Relaxed crystal structures

Er(OH)Se (Pnma), relaxed in r2SCAN+rVV10:
{"group": "Pnma", "cell": {"a": 6.53, "b": 3.967, "c": 9.602}, "sites": [["Er", "4c", 0.2199, 0.25, 0.0533], ["O", "4c", 0.4417, 0.25, 0.5963], ["H", "4c", 0.4806, 0.25, 0.6941], ["Se", "4c", 0.1301, 0.25, 0.3543]]}

Er(OH)Se (P4/nmm), relaxed in r2SCAN+rVV10:
{"group": "P4/nmm", "origin": 2, "cell": {"a": 3.827, "c": 8.654}, "sites": [["Er", "2c", 0.25, 0.25, 0.1283], ["O", "2a", 0.75, 0.25, 0], ["H", "2c", 0.25, 0.25, 0.5276], ["Se", "2c", 0.25, 0.25, 0.6967]]}

Er(OH)Se (P63mc), relaxed in r2SCAN+rVV10:
{"group": "P6_3mc", "cell": {"a": 3.916, "c": 9.27}, "sites": [["Er", "2b", "1/3", "2/3", 0], ["O", "2a", 0, 0, 0.0652], ["H", "2a", 0, 0, 0.1706], ["Se", "2b", "1/3", "2/3", 0.3141]]}

Er(OH)Se (P3m1), relaxed in r2SCAN+rVV10:
{"group": "P3m1", "cell": {"a": 3.948, "c": 4.208}, "sites": [["Er", "1b", "1/3", "2/3", 0], ["O", "1a", 0, 0, 0.0652], ["H", "1a", 0, 0, 0.2974], ["Se", "1c", "2/3", "1/3", 0.55]]}

Er(OH)Se (C2/m), relaxed in r2SCAN+rVV10:
{"group": "C2/m", "cell": {"a": 10.046, "b": 3.956, "c": 6.578, "beta": 107.24}, "sites": [["Er", "4i", 0.3002, 0, 0.2459], ["O", "4i", 0.1558, 0, 0.8956], ["H", "4i", 0.0557, 0, 0.8747], ["Se", "4i", 0.3978, 0, 0.6932]]}

Er(OH)Se (P213), relaxed in r2SCAN+rVV10:
{"group": "P2_13", "cell": {"a": 6.217}, "sites": [["Er", "4a", 0.067, 0.067, 0.067], ["Se", "4a", 0.3303, 0.3303, 0.3303], ["O", "4a", 0.675, 0.675, 0.675], ["H", "4a", 0.766, 0.766, 0.766]]}

Er(OH)Se (R-3m), relaxed in r2SCAN+rVV10:
{"group": "R-3m", "cell": {"a": 3.918, "c": 28.187}, "sites": [["Er", "3a", 0, 0, 0], ["Er", "3b", 0, 0, 0.5], ["Se", "6c", 0, 0, 0.3912], ["O", "6c", 0, 0, 0.1924], ["H", "6c", 0, 0, 0.2269]]}

Er(OH)Se (Pnma), relaxed in r2SCAN+rVV10:
{"group": "Pnma", "cell": {"a": 10.142, "b": 3.975, "c": 6.293}, "sites": [["Er", "4c", 0.0716, 0.25, 0.2253], ["Se", "4c", 0.8375, 0.25, 0.4638], ["O", "4c", 0.9203, 0.25, 0.9541], ["H", "4c", 0.8288, 0.25, 0.0026]]}

Er(OH)Se (Pnma), relaxed in r2SCAN+rVV10:
{"group": "Pnma", "cell": {"a": 9.942, "b": 3.986, "c": 6.358}, "sites": [["Er", "4c", 0.0738, 0.25, 0.2233], ["Se", "4c", 0.8303, 0.25, 0.4739], ["O", "4c", 0.0231, 0.25, 0.8703], ["H", "4c", 0.1047, 0.25, 0.7847]]}

Er(OH)Se (P21/m), relaxed in r2SCAN+rVV10:
{"group": "P2_1/m", "cell": {"a": 6.118, "b": 3.822, "c": 6.441, "beta": 109.9}, "sites": [["Er", "2e", 0.002, 0.25, 0.24], ["Se", "2e", 0.2913, 0.25, 0.6787], ["O", "2e", 0.8458, 0.25, 0.8624], ["H", "2e", 0.6729, 0.25, 0.8031]]}

Er(OH)Se (Pnma), relaxed in r2SCAN+rVV10:
{"group": "Pnma", "cell": {"a": 6.629, "b": 3.74, "c": 9.308}, "sites": [["Er", "4c", 0.2013, 0.25, 0.0989], ["Se", "4c", 0.4658, 0.25, 0.8228], ["O", "4c", 0.8685, 0.25, 0.0291], ["H", "4c", 0.758, 0.25, 0.0981]]}

Er(OH)Se (Pnma), relaxed in r2SCAN+rVV10:
{"group": "Pnma", "cell": {"a": 11.529, "b": 3.936, "c": 5.622}, "sites": [["Er", "4c", 0.8609, 0.25, 0.9803], ["Se", "4c", 0.8249, 0.25, 0.478], ["O", "4c", 0.0475, 0.25, 0.1245], ["H", "4c", 0.052, 0.25, 0.2975]]}

Er(OH)Se (Pnnm), relaxed in r2SCAN+rVV10:
{"group": "Pnnm", "cell": {"a": 13.297, "b": 9.56, "c": 3.933}, "sites": [["Er", "2a", 0, 0, 0], ["Er", "2d", 0.5, 0, 0], ["Er", "4g", 0.2293, 0.9081, 0.5], ["Se", "4g", 0.3034, 0.1055, 0], ["Se", "4g", 0.4353, 0.8105, 0.5], ["O", "4g", 0.1457, 0.8621, 0], ["O", "4g", 0.0913, 0.0469, 0.5], ["H", "4g", 0.1292, 0.7628, 0], ["H", "4g", 0.1106, 0.145, 0.5]]}

Er(OH)Se (P21/c), relaxed in r2SCAN+rVV10:
{"group": "P2_1/c", "cell": {"a": 5.47, "b": 7.309, "c": 6.973, "beta": 118.17}, "sites": [["Er", "4e", 0.0999, 0.1233, 0.7543], ["O", "4e", 0.1781, 0.1134, 0.4532], ["H", "4e", 0.3782, 0.0964, 0.5232], ["Se", "4e", 0.3048, 0.6471, 0.5831]]}
